Relaxed surfaces of AlInO6Ga2 (P21/m)

Miller indices refer to the conventional cell with roughly a = 12.5 Å, b = 3.1 Å, c = 5.9 Å, beta = 102.5°. A slab's termination, or an adsorbate's site, needn't be the most stable one. Unless it was free, the lattice is the bulk crystal's, which may come from another functional.

A (100) slab (2 Al, 4 Ga, 2 In and 12 O atoms), relaxed in r2SCAN:
20
Lattice="3.1011 0 0 0 5.8801 0 0 0 24.4495" pbc="T T F"
O 0.775 2.417 7.245
O 0.775 5.271 7.255
In 2.326 3.843 7.453
Al 0.775 0.907 8.178
O 2.326 0.913 9.116
O 2.326 3.832 9.553
Ga 0.775 3.862 10.53
Ga 2.326 0.858 11.093
O 0.775 2.181 11.317
O 0.775 5.529 11.286
O 2.326 1.045 13.133
O 2.326 3.576 13.164
Ga 0.775 2.368 13.357
Ga 2.326 5.244 13.919
O 0.775 5.274 14.897
O 0.775 2.313 15.333
Al 2.326 2.319 16.272
In 0.775 5.263 16.996
O 2.326 0.808 17.205
O 2.326 3.835 17.195

A (100) slab (2 Al, 4 Ga, 2 In and 12 O atoms), relaxed in r2SCAN:
20
Lattice="3.1011 0 0 0 5.8801 0 0 0 24.7289" pbc="T T F"
O 2.326 1.12 7.184
O 2.326 3.596 7.22
Ga 0.775 2.351 7.486
Ga 2.326 5.305 7.968
O 0.775 5.33 8.977
O 0.775 2.32 9.408
Al 2.326 2.377 10.303
In 0.775 5.268 11.134
O 2.326 3.881 11.176
O 2.326 0.929 11.341
O 0.775 5.523 13.388
In 2.326 1.183 13.595
O 0.775 2.57 13.552
Al 0.775 4.074 14.426
O 2.326 4.131 15.321
O 2.326 1.122 15.752
Ga 0.775 1.146 16.76
Ga 2.326 4.1 17.243
O 0.775 2.855 17.509
O 0.775 5.332 17.545
